Relaxed point defects in GaIn4Na5Mg10Te20 (P21)

Each is one defect in a periodic cell, named by the atoms that it adds and removes. Nearby atoms may have rearranged, and its site needn't be the most stable one. Unless it was free, the lattice is the bulk crystal's, which may come from another functional.

One interstitial Ga atom (Ga5In16Mg40Na20Te80, charge +3), relaxed in r2SCAN+rVV10:
161
Lattice="0 15.0461 0 -2.6814 0 18.208 20.5352 0 -0.0066" pbc="T T T"
Na 2.65 11.188 0.124
Te 2.662 6.709 0.214
Te 2.711 14.214 0.168
Te 5.45 2.76 0.625
Te 5.475 10.331 0.647
Mg 5.296 7.574 0.662
Mg 5.357 15.01 0.666
Mg 10.737 3.766 1.144
Te 10.82 14.006 1.124
Te 13.321 2.723 1.161
Te 10.875 6.545 1.156
Te 13.354 10.322 1.176
Mg 10.702 11.22 1.219
In 13.449 7.547 1.352
In 13.406 14.973 1.373
In 18.882 3.431 2.177
In 18.889 11.302 2.184
Te 1.012 2.688 2.286
Mg 1.151 14.932 2.341
Mg 1.214 7.573 2.388
Te 0.956 10.313 2.488
Te 19.016 14.077 2.462
Mg 6.415 3.693 3.048
Te 19.239 6.222 2.964
Mg 6.494 11.25 3.061
Te 6.268 14.05 3.138
Te 5.909 6.496 3.208
Na 9.091 0.091 3.305
Na 8.918 7.281 3.349
Te 9.119 3.119 3.354
Te 9.12 10.361 3.388
Na 14.281 3.735 3.79
Na 14.403 11.183 3.846
Te 14.479 6.753 3.863
Te 14.396 14.21 3.889
Te 17.113 2.695 4.168
Te 17.287 10.316 4.249
Mg 17.061 7.574 4.35
Mg 17.039 14.936 4.263
Mg 2.251 3.574 4.572
Te 2.318 14.15 4.745
Te 2.25 6.487 4.826
Mg 2.076 11.374 4.801
Te 4.746 2.584 4.98
Te 4.633 10.233 4.963
Ga 4.78 14.983 5.059
Ga 4.877 7.676 5.27
Ga -0.25 5.691 5.429
In 10.157 11.279 5.828
In 10.185 3.781 5.873
Te 10.176 14.075 5.913
Te 10.252 6.578 5.992
Mg 12.849 7.589 6.001
Mg 12.791 15.019 6.052
Te 12.764 2.772 6.184
Te 12.759 10.342 6.215
Mg 17.883 3.636 6.632
Mg 18.157 11.405 6.649
Te 0.252 3.324 6.68
Te 18.014 14.173 6.736
Te 18.13 6.531 6.781
Na 0.351 15.011 6.837
Te 0.344 10.875 6.922
Na 0.553 8.023 7.223
Te 5.686 14.305 7.425
Na 5.835 3.814 7.507
Te 5.72 6.838 7.555
Na 5.799 11.297 7.566
Mg 8.396 15.011 7.836
Te 8.597 2.756 7.902
Mg 8.475 7.565 7.893
Te 8.6 10.328 7.925
Te 14.118 6.5 8.262
Te 13.815 14.076 8.47
Mg 13.763 3.717 8.598
Te 16.43 10.434 8.619
Mg 13.727 11.296 8.641
Te 16.383 2.795 8.724
In 16.385 15.036 8.822
In 16.456 7.717 9.064
In 1.415 3.884 9.418
In 1.405 11.473 9.465
Mg 4.088 0.041 9.612
Te 3.959 2.848 9.642
Te 1.464 6.644 9.636
Te 1.427 14.262 9.553
Mg 4.092 7.626 9.746
Te 3.947 10.396 9.745
Mg 9.481 3.761 10.343
Te 9.323 6.543 10.315
Te 9.311 14.048 10.278
Mg 9.53 11.27 10.379
Na 12.219 7.378 10.529
Na 12.093 0.03 10.731
Te 12.168 3.053 10.793
Te 12.187 10.433 10.814
Te -0.263 2.855 11.347
Na 17.45 11.312 11.342
Te 17.49 14.328 11.28
Na 17.42 3.774 11.366
Te 17.56 6.806 11.403
Te -0.232 10.385 11.429
Mg -0.361 0.055 11.515
Mg -0.281 7.618 11.606
Te 5.098 14.095 12
Te 7.576 2.781 12.118
Mg 4.984 3.782 12.102
Te 5.139 6.566 12.067
Te 7.628 10.333 12.192
Mg 5.016 11.312 12.159
In 7.701 15.039 12.321
In 7.738 7.549 12.374
Ga 13.129 11.232 13.149
Ga 13.124 3.755 13.157
Te 13.193 6.386 13.23
Te 13.196 13.863 13.26
Te 15.52 2.75 13.432
Te 15.555 10.29 13.424
Mg 15.74 14.995 13.378
Mg 15.722 7.514 13.468
Mg 0.719 3.769 13.813
Mg 0.728 11.293 13.884
Te 0.62 14.077 13.894
Te 0.636 6.554 13.984
Te 3.366 3.014 14.264
Te 3.375 10.49 14.289
Na 3.447 15.031 14.337
Na 3.496 7.457 14.44
Na 8.726 3.685 14.749
Te 8.758 6.725 14.847
Na 8.775 11.25 14.823
Te 8.744 14.283 14.809
Te 11.594 2.766 15.026
Mg 11.446 7.491 15.116
Te 11.625 10.285 15.057
Mg 11.441 14.998 15.119
Te -1.187 2.735 15.575
Mg 16.764 3.741 15.705
Te -1.18 10.325 15.698
Te 16.882 14.036 15.729
Te 16.891 6.524 15.792
Mg 16.72 11.253 15.763
In -1.063 7.554 15.94
In -1.051 14.999 15.905
In 4.388 3.746 16.781
In 4.403 11.283 16.773
Te 6.964 2.756 17.016
Mg 7.127 7.508 16.988
Te 6.977 10.283 17.036
Te 4.48 14.067 16.983
Mg 7.106 15.013 16.962
Te 4.504 6.522 17.127
Mg 12.409 3.746 17.498
Mg 12.513 11.256 17.509
Te 12.42 6.533 17.566
Te 12.396 14.043 17.561
Te 15.13 3.025 17.885
Te 15.177 10.404 17.963
Na 15.197 15.022 18.015
Na 0.003 3.683 18.148
Na 15.24 7.371 18.158

One interstitial Ga atom (Ga5In16Mg40Na20Te80, charge +1), relaxed in r2SCAN+rVV10:
161
Lattice="0 15.0461 0 -2.6814 0 18.208 20.5352 0 -0.0066" pbc="T T T"
Na 2.633 3.708 0.209
Na 2.656 11.24 0.189
Te 2.675 6.745 0.262
Te 2.671 14.275 0.265
Te 5.47 2.781 0.625
Te 5.484 10.299 0.618
Mg 5.343 7.513 0.676
Mg 5.342 15.037 0.673
Te 13.278 2.75 1.012
Te 10.836 14.042 1.141
Mg 10.686 3.769 1.189
Te 10.848 6.549 1.152
Te 13.382 10.325 1.241
Mg 10.738 11.257 1.213
In 13.427 7.538 1.373
In 13.416 15.021 1.364
In 18.914 3.806 2.225
In 18.893 11.308 2.229
Te 19.027 6.587 2.442
Mg 1.128 7.543 2.448
Te 0.937 2.777 2.525
Te 0.946 10.327 2.499
Te 19.002 14.098 2.459
Mg 1.104 15.033 2.456
Mg 6.417 3.739 3.057
Mg 6.405 11.263 3.059
Te 6.212 14.063 3.146
Te 6.2 6.536 3.152
Te 9.121 3.009 3.383
Na 9.035 7.512 3.359
Te 9.107 10.538 3.38
Na 9.057 15.02 3.363
Na 14.314 3.574 3.631
Te 14.465 6.709 3.908
Na 14.433 11.332 3.886
Te 14.46 14.374 3.892
Mg 17.134 0.059 4.271
Te 17.242 2.875 4.279
Mg 17.155 7.56 4.251
Te 17.249 10.33 4.261
Mg 2.11 3.755 4.842
Te 2.271 6.549 4.795
Te 2.28 14.062 4.794
Te 4.651 2.61 4.903
Te 4.627 10.135 4.905
Mg 2.067 11.265 4.865
Ga 4.696 7.507 5.06
Ga 4.701 15.024 5.052
In 10.132 3.826 5.864
In 10.154 11.324 5.857
Te 10.196 6.613 5.991
Te 10.227 14.124 5.99
Mg 12.832 0.06 6.056
Mg 12.796 7.579 6.051
Te 12.758 2.877 6.196
Ga 15.41 4.878 6.238
Te 12.752 10.349 6.191
Mg 18.367 3.697 6.72
Te 18.047 6.529 6.722
Mg 18.216 11.333 6.665
Te 18.065 14.124 6.693
Na 0.403 7.511 6.947
Te 0.468 2.971 6.986
Te 0.35 10.546 6.973
Na 0.41 14.974 6.966
Te 5.666 6.776 7.406
Te 5.673 14.308 7.403
Na 5.745 3.736 7.484
Na 5.731 11.269 7.479
Mg 8.356 0.004 7.841
Te 8.582 2.791 7.921
Mg 8.335 7.561 7.852
Te 8.565 10.342 7.915
Te 13.91 6.527 8.431
Te 13.869 14.129 8.444
Te 16.414 2.845 8.595
Te 16.404 10.378 8.576
Mg 13.77 11.335 8.594
Mg 13.712 3.694 8.721
In 16.465 0.02 8.755
In 16.494 7.607 8.818
In 1.442 3.79 9.491
In 1.404 11.3 9.465
Mg 4.081 0.006 9.616
Te 1.44 6.581 9.615
Mg 4.072 7.528 9.616
Te 1.459 14.091 9.634
Te 3.987 10.314 9.746
Te 4.015 2.795 9.765
Te 9.298 6.566 10.272
Te 9.29 14.075 10.276
Mg 9.453 3.788 10.37
Mg 9.497 11.295 10.36
Na 12.113 7.51 10.713
Na 12.107 14.984 10.735
Te 12.193 10.547 10.792
Te 12.124 2.98 10.859
Te 17.5 14.336 11.238
Na 17.476 3.732 11.29
Te 17.51 6.773 11.265
Na 17.464 11.295 11.255
Mg -0.328 0.009 11.541
Te -0.214 2.794 11.485
Te -0.23 10.322 11.494
Mg -0.322 7.542 11.554
Te 5.13 6.559 12.008
Te 5.126 14.078 12.008
Mg 5.025 11.292 12.136
Te 7.641 2.807 12.234
Mg 5.031 3.775 12.156
Te 7.646 10.336 12.208
In 7.707 0.011 12.343
In 7.709 7.545 12.343
Ga 13.164 3.741 13.17
Ga 13.165 11.257 13.151
Te 13.229 6.373 13.278
Te 13.231 13.888 13.301
Te 15.578 2.78 13.418
Mg 15.787 7.509 13.369
Te 15.588 10.303 13.398
Mg 15.782 15.027 13.351
Mg 0.695 3.76 13.928
Mg 0.71 11.284 13.927
Te 0.593 6.546 13.972
Te 0.586 14.07 13.967
Te 3.366 2.997 14.279
Na 3.432 7.488 14.324
Te 3.385 10.522 14.285
Na 3.424 15.006 14.319
Te 8.754 6.754 14.825
Na 8.787 11.25 14.832
Te 8.753 14.287 14.83
Na 8.79 3.718 14.856
Te 11.643 10.291 15.047
Te 11.654 2.778 15.057
Mg 11.445 7.494 15.124
Mg 11.445 15.018 15.138
Te 16.903 6.532 15.712
Mg 16.75 11.28 15.749
Te 16.898 14.065 15.702
Te -1.167 2.794 15.772
Mg 16.75 3.748 15.769
Te -1.165 10.318 15.764
In -1.05 0.007 15.987
In -1.046 7.532 15.989
In 4.376 3.767 16.771
In 4.41 11.29 16.779
Te 6.954 2.774 17.04
Te 4.48 6.555 16.994
Mg 7.103 7.509 16.97
Te 6.995 10.291 17.05
Te 4.478 14.079 16.988
Mg 7.1 15.036 16.975
Mg 12.54 3.77 17.502
Mg 12.51 11.252 17.522
Te 12.4 6.556 17.577
Te 12.381 14.038 17.569
Te 15.182 10.525 17.949
Te 15.179 2.978 17.974
Na 15.23 7.501 18.006
Na 15.205 14.979 18.014

One interstitial Ga atom (Ga5In16Mg40Na20Te80, charge +2, atomic moments summing to 0.6 μB), relaxed in r2SCAN+rVV10:
161
Lattice="0 15.0461 0 -2.6814 0 18.208 20.5352 0 -0.0066" pbc="T T T"
Na 2.629 3.685 0.231
Na 2.66 11.241 0.191
Te 2.674 6.73 0.261
Te 2.662 14.277 0.268
Te 5.47 2.776 0.635
Te 5.487 10.295 0.62
Mg 5.337 7.512 0.679
Mg 5.337 15.033 0.676
Te 13.269 2.759 0.995
Te 10.838 14.02 1.132
Mg 10.668 3.757 1.168
Te 10.838 6.536 1.157
Mg 10.754 11.233 1.217
In 13.424 7.479 1.348
Te 13.403 10.272 1.29
In 13.402 15.029 1.326
In 18.899 3.831 2.224
In 18.897 11.325 2.221
Te 19.033 6.607 2.448
Mg 1.146 7.555 2.444
Te 0.944 10.336 2.502
Te 18.998 14.117 2.461
Mg 1.107 15.03 2.461
Te 0.906 2.775 2.555
Mg 6.417 3.74 3.06
Mg 6.399 11.264 3.06
Te 6.212 14.062 3.147
Te 6.193 6.534 3.156
Na 9.022 7.524 3.35
Na 9.059 15.005 3.348
Te 9.129 2.999 3.379
Te 9.108 10.545 3.38
Na 14.311 3.501 3.617
Na 14.432 11.408 3.894
Te 14.455 14.439 3.872
Te 14.489 6.669 3.96
Mg 17.154 7.617 4.201
Mg 17.127 0.073 4.265
Te 17.238 2.917 4.334
Te 17.234 10.369 4.258
Mg 2.129 3.769 4.841
Te 2.268 6.558 4.794
Te 2.283 14.057 4.796
Te 4.657 2.611 4.91
Te 4.628 10.135 4.912
Mg 2.068 11.26 4.872
Ga 4.697 7.509 5.069
Ga 4.704 15.024 5.053
In 10.142 3.854 5.836
In 10.149 11.34 5.851
Mg 12.833 0.075 6.041
Te 10.191 6.636 5.986
Mg 12.762 7.634 6.012
Te 10.233 14.142 5.982
Te 12.802 2.927 6.23
Te 12.762 10.384 6.189
Ga 15.421 4.876 6.27
Mg 18.459 3.653 6.74
Te 17.894 6.453 6.688
Mg 18.233 11.345 6.661
Te 18.072 14.141 6.683
Na 0.345 7.473 6.906
Te 0.53 2.951 7.008
Te 0.343 10.519 6.979
Na 0.428 14.96 6.973
Te 5.662 6.763 7.411
Te 5.679 14.318 7.405
Na 5.781 3.719 7.489
Na 5.729 11.281 7.484
Mg 8.361 0.002 7.841
Te 8.642 2.791 7.91
Mg 8.318 7.569 7.858
Te 8.567 10.349 7.911
Te 13.988 6.46 8.304
Te 13.848 14.149 8.439
Te 16.379 2.877 8.506
Te 16.407 10.408 8.585
Mg 13.758 11.351 8.608
In 16.448 0.011 8.726
Mg 13.669 3.659 8.794
In 16.517 7.656 8.877
In 1.471 3.798 9.52
In 1.404 11.289 9.473
Mg 4.083 0.004 9.62
Te 1.416 6.59 9.584
Mg 4.063 7.524 9.613
Te 1.461 14.081 9.635
Te 3.987 10.308 9.746
Te 4.036 2.796 9.772
Te 9.298 6.57 10.268
Te 9.288 14.071 10.276
Mg 9.439 3.798 10.378
Mg 9.499 11.291 10.362
Na 12.124 7.486 10.651
Te 12.2 10.528 10.795
Na 12.093 14.976 10.755
Te 12.097 2.968 10.906
Te 17.493 14.406 11.219
Na 17.462 3.714 11.258
Te 17.517 6.757 11.284
Na 17.481 11.353 11.266
Mg -0.31 0.018 11.539
Te -0.224 2.804 11.477
Te -0.239 10.326 11.498
Mg -0.301 7.549 11.564
Te 5.123 6.559 12.008
Te 5.124 14.075 12.011
Mg 5.022 11.29 12.138
Te 7.64 2.802 12.233
Mg 5.033 3.775 12.171
Te 7.646 10.334 12.204
In 7.703 0.006 12.345
In 7.703 7.545 12.344
Ga 13.169 3.746 13.198
Te 13.219 6.38 13.249
Ga 13.171 11.246 13.16
Te 13.229 13.877 13.301
Te 15.584 2.787 13.416
Mg 15.777 7.513 13.388
Te 15.6 10.306 13.391
Mg 15.769 15.033 13.356
Mg 0.689 3.757 13.929
Mg 0.714 11.28 13.934
Te 0.599 6.542 13.976
Te 0.581 14.067 13.964
Te 3.356 2.99 14.279
Na 3.438 7.481 14.34
Te 3.387 10.514 14.287
Na 3.422 14.999 14.321
Te 8.751 6.74 14.822
Na 8.78 11.252 14.83
Te 8.752 14.288 14.83
Na 8.785 3.705 14.862
Te 11.652 2.77 15.067
Mg 11.434 7.491 15.112
Te 11.637 10.284 15.051
Mg 11.443 15.006 15.137
Te 16.905 6.524 15.714
Te 16.899 14.066 15.691
Te -1.162 2.793 15.783
Mg 16.758 3.742 15.775
Te -1.164 10.317 15.769
Mg 16.755 11.282 15.75
In -1.048 0.007 15.987
In -1.043 7.534 15.99
In 4.359 3.763 16.772
In 4.411 11.285 16.782
Te 6.935 2.762 17.03
Te 4.485 6.549 17.013
Mg 7.103 7.509 16.961
Te 4.47 14.072 16.992
Mg 7.089 15.025 16.972
Te 7.002 10.287 17.052
Mg 12.545 3.764 17.497
Mg 12.502 11.23 17.535
Te 12.425 6.548 17.566
Te 12.387 14.022 17.567
Te 15.178 2.97 17.985
Na 15.251 7.512 18.006
Te 15.182 10.531 17.951
Na 15.212 14.971 18.005

One interstitial In atom (Ga4In17Mg40Na20Te80, charge +3), relaxed in r2SCAN+rVV10:
161
Lattice="0 15.0461 0 -2.6814 0 18.208 20.5352 0 -0.0066" pbc="T T T"
Na 2.656 11.252 0.215
Na 2.587 3.658 0.296
Te 2.656 6.708 0.263
Te 2.639 14.29 0.286
Te 5.48 10.282 0.643
Te 5.449 2.77 0.66
Mg 5.317 7.499 0.687
Mg 5.32 15.028 0.69
Te 13.246 2.821 0.958
Te 10.811 6.54 1.12
Te 10.84 13.977 1.107
In 13.357 0.031 1.193
Mg 10.625 3.764 1.15
In 13.401 7.417 1.242
Mg 10.777 11.177 1.188
Te 13.426 10.21 1.321
In 18.895 3.914 2.206
In 18.883 11.345 2.239
Te 19.015 6.673 2.446
Mg 1.158 7.58 2.441
Mg 1.103 -0.001 2.486
Te 0.926 10.356 2.524
Te 18.987 14.143 2.463
Te 0.853 2.792 2.642
Mg 6.405 3.743 3.075
Mg 6.387 11.268 3.076
Te 6.169 6.533 3.169
Te 6.193 14.063 3.161
Na 8.976 7.566 3.287
Na 9.039 14.987 3.299
Te 9.133 2.99 3.378
Te 9.114 10.576 3.362
Na 14.346 2.742 3.635
Na 14.412 11.556 3.85
Te 14.435 14.587 3.811
Te 14.485 6.624 3.936
Mg 17.119 7.681 4.177
Mg 17.138 0.066 4.279
Te 17.178 10.422 4.266
Te 17.307 2.967 4.431
Te 2.257 6.586 4.802
Te 2.286 14.064 4.809
Te 4.666 2.623 4.941
Mg 2.152 3.805 4.883
Te 4.638 10.144 4.949
Mg 2.08 11.267 4.885
Ga 4.694 7.517 5.092
Ga 4.702 15.036 5.073
In 10.132 3.936 5.794
In 10.176 11.358 5.824
Te 10.185 6.703 5.928
Mg 12.757 7.691 5.946
Te 10.241 14.167 5.939
Mg 12.832 0.074 6.049
In 15.379 4.767 6.111
Te 12.808 10.43 6.144
Te 12.826 2.976 6.301
Te 17.847 6.471 6.672
Mg 18.226 11.337 6.676
Te 18.078 14.142 6.684
Mg 18.571 3.713 6.853
Na 0.346 7.506 6.907
Te 0.336 10.538 6.982
Na 0.442 14.939 6.988
Te 0.596 2.932 7.063
Te 5.663 6.745 7.42
Te 5.693 14.342 7.419
Na 5.845 3.687 7.521
Na 5.747 11.304 7.519
Mg 8.379 0.001 7.826
Mg 8.305 7.593 7.833
Te 8.737 2.789 7.895
Te 8.598 10.365 7.882
Te 14.004 6.474 8.233
Te 13.841 14.147 8.433
Te 16.365 2.897 8.47
Mg 13.769 11.338 8.603
In 16.438 0 8.709
Te 16.434 10.437 8.651
Mg 13.673 3.718 8.903
In 16.522 7.687 8.915
In 1.397 11.284 9.488
Mg 4.093 0.007 9.642
In 1.527 3.817 9.57
Te 1.408 6.605 9.578
Mg 4.058 7.529 9.613
Te 1.472 14.077 9.646
Te 3.981 10.309 9.747
Te 4.079 2.799 9.804
Te 9.289 6.577 10.234
Mg 9.509 11.281 10.349
Te 9.284 14.062 10.263
Mg 9.443 3.817 10.385
Na 12.112 7.463 10.622
Na 12.076 14.969 10.744
Te 12.21 10.505 10.779
Te 12.087 2.954 10.944
Te 17.498 14.513 11.213
Na 17.479 3.653 11.274
Te 17.514 6.708 11.281
Na 17.489 11.464 11.34
Mg -0.273 0.04 11.55
Te -0.19 2.821 11.505
Te -0.27 10.322 11.494
Mg -0.307 7.548 11.567
Te 5.112 6.561 12.008
Te 5.124 14.061 12.026
Mg 5.014 11.274 12.147
Te 7.655 2.795 12.226
Mg 5.051 3.782 12.207
Te 7.643 10.322 12.176
In 7.696 7.537 12.324
In 7.7 15.044 12.335
Ga 13.18 11.225 13.147
Ga 13.165 3.752 13.224
Te 13.217 6.382 13.218
Te 13.231 13.858 13.268
Mg 15.745 0.007 13.361
Te 15.578 2.803 13.44
Mg 15.782 7.497 13.386
Te 15.606 10.288 13.395
Mg 0.71 11.252 13.934
Mg 0.694 3.771 13.967
Te 0.6 6.552 13.98
Te 0.572 14.043 13.968
Te 3.355 2.985 14.294
Te 3.382 10.488 14.296
Na 3.416 14.988 14.33
Na 3.456 7.452 14.369
Te 8.748 6.688 14.789
Na 8.772 11.264 14.79
Te 8.758 14.293 14.822
Na 8.777 3.632 14.883
Te 11.623 10.281 15.031
Te 11.66 2.749 15.081
Mg 11.414 7.491 15.059
Mg 11.454 14.982 15.106
Te 16.9 6.514 15.715
Te 16.901 14.06 15.668
Te -1.157 2.793 15.813
Mg 16.766 3.736 15.798
Te -1.163 10.314 15.79
Mg 16.758 11.277 15.752
In -1.048 0.003 15.99
In -1.048 7.532 15.994
In 4.339 3.745 16.792
In 4.395 11.266 16.792
Mg 7.099 7.506 16.9
Te 6.906 2.718 17.042
Te 4.493 6.527 17.049
Te 7.004 10.278 17.02
Te 4.446 14.053 17.003
Mg 7.063 14.983 16.953
Mg 12.563 3.774 17.481
Te 12.458 6.554 17.504
Mg 12.478 11.194 17.529
Te 12.397 13.999 17.542
Te 15.173 2.956 18.018
Na 15.266 7.569 17.98
Te 15.173 10.571 17.961
Na 15.223 14.947 17.986

One interstitial In atom (Ga4In17Mg40Na20Te80, charge +1), relaxed in r2SCAN+rVV10:
161
Lattice="0 15.0461 0 -2.6814 0 18.208 20.5352 0 -0.0066" pbc="T T T"
Na 2.651 3.717 0.183
Na 2.653 11.238 0.186
Te 2.675 6.745 0.261
Te 2.692 14.267 0.261
Te 5.479 2.775 0.603
Te 5.483 10.3 0.61
Mg 5.338 7.512 0.671
Mg 5.35 15.034 0.67
Te 10.853 6.552 1.145
Te 10.856 14.067 1.137
Te 13.359 2.8 1.204
Mg 10.742 3.772 1.19
Te 13.366 10.323 1.205
Mg 10.75 11.283 1.205
In 13.435 0.012 1.389
In 13.438 7.535 1.418
In 18.908 3.771 2.212
In 18.911 11.288 2.211
Te 19.016 6.554 2.442
Te 19.023 14.076 2.415
Mg 1.104 15.045 2.427
Te 0.955 2.783 2.487
Mg 1.108 7.511 2.452
Te 0.958 10.296 2.489
Mg 6.376 3.753 3.039
Mg 6.387 11.264 3.051
Te 6.209 6.547 3.15
Te 6.198 14.064 3.156
Te 9.082 3.016 3.338
Na 9.049 7.524 3.343
Na 9.036 15.034 3.315
Te 9.099 10.56 3.365
Na 14.489 3.776 3.805
Te 14.533 14.238 3.841
Te 14.465 6.793 3.924
Na 14.442 11.192 3.869
Te 17.285 10.308 4.243
Mg 17.192 0.007 4.267
Te 17.283 2.787 4.251
Mg 17.156 7.528 4.278
Te 2.271 6.538 4.803
Te 2.237 14.061 4.778
Te 4.615 2.606 4.887
Mg 2.052 3.742 4.851
Te 4.617 10.136 4.894
Mg 2.051 11.26 4.853
Ga 4.686 7.507 5.049
Ga 4.645 15.025 5.023
In 10.105 3.848 5.787
In 10.141 11.291 5.85
Mg 12.914 15 5.923
Te 10.204 6.62 5.987
Te 10.195 14.121 5.967
Te 12.733 2.823 6.121
Mg 12.837 7.562 6.073
Te 12.73 10.356 6.205
Mg 18.224 3.792 6.665
Te 18.071 6.572 6.717
Mg 18.211 11.288 6.669
Te 18.069 14.076 6.71
Te 0.364 3.014 6.971
Na 0.394 7.505 6.96
Te 0.361 10.539 6.973
Na 0.39 15.026 6.955
Te 5.671 6.807 7.406
Te 5.56 14.267 7.392
Na 5.615 3.784 7.464
Na 5.696 11.231 7.48
Mg 8.185 14.995 7.803
Te 8.481 2.816 7.875
Mg 8.343 7.562 7.851
Te 8.549 10.354 7.922
In 11.182 1.134 8.411
Te 13.875 14.129 8.439
Te 13.857 6.579 8.467
Te 16.406 2.837 8.565
Mg 13.805 3.807 8.58
Te 16.394 10.35 8.571
Mg 13.784 11.316 8.598
In 16.492 0.052 8.748
In 16.459 7.556 8.755
In 1.391 3.787 9.46
In 1.391 11.303 9.46
Mg 4.026 0.018 9.634
Te 1.45 6.577 9.626
Mg 4.065 7.54 9.618
Te 1.423 14.095 9.623
Te 3.978 2.796 9.766
Te 3.977 10.322 9.761
Te 9.319 6.579 10.271
Te 9.283 14.111 10.274
Mg 9.469 3.811 10.365
Mg 9.503 11.301 10.359
Na 12.13 7.573 10.732
Te 12.188 2.986 10.819
Te 12.195 10.619 10.818
Na 12.241 14.843 11.001
Na 17.469 3.734 11.235
Te 17.5 6.769 11.226
Na 17.464 11.248 11.236
Te 17.487 14.29 11.228
Mg -0.354 0.008 11.541
Te -0.223 2.791 11.492
Mg -0.344 7.529 11.54
Te -0.224 10.313 11.494
Te 5.135 6.57 12.003
Te 5.127 14.08 11.996
Mg 5.013 3.789 12.144
Mg 5.026 11.292 12.14
Te 7.638 2.831 12.202
Te 7.652 10.346 12.2
In 7.715 7.549 12.34
In 7.681 0.045 12.36
Ga 13.186 3.767 13.196
Ga 13.186 11.225 13.197
Te 13.226 6.392 13.29
Mg 15.811 7.481 13.348
Te 15.597 2.783 13.4
Te 15.603 10.274 13.402
Mg 15.848 15.037 13.367
Te 13.324 13.836 13.516
Mg 0.704 3.765 13.923
Mg 0.705 11.285 13.924
Te 0.588 6.549 13.965
Te 0.592 14.07 13.956
Te 3.382 2.999 14.282
Na 3.424 7.493 14.314
Te 3.385 10.528 14.282
Na 3.424 15.009 14.313
Na 8.777 3.73 14.835
Te 8.747 6.763 14.823
Na 8.783 11.245 14.835
Te 8.749 14.285 14.817
Te 11.636 2.786 15.057
Te 11.633 10.274 15.064
Mg 11.442 7.479 15.155
Mg 11.425 15.038 15.173
Te 16.896 6.536 15.719
Mg 16.752 11.278 15.75
Te 16.929 14.065 15.726
Te -1.161 2.793 15.761
Mg 16.757 3.753 15.759
Te -1.163 10.317 15.762
In -1.025 0.007 15.991
In -1.051 7.53 15.986
In 4.405 3.773 16.771
In 4.408 11.293 16.775
Te 6.987 2.773 17.046
Te 4.481 6.561 16.986
Mg 7.103 7.518 16.976
Te 4.483 14.082 16.982
Mg 7.1 15.037 16.973
Te 6.991 10.304 17.055
Mg 12.515 3.754 17.533
Mg 12.514 11.27 17.525
Te 12.376 6.538 17.597
Te 12.37 14.062 17.586
Te 15.175 2.986 17.942
Te 15.176 10.512 17.937
Na 15.203 7.479 18.02
Na 15.199 15.002 18.004
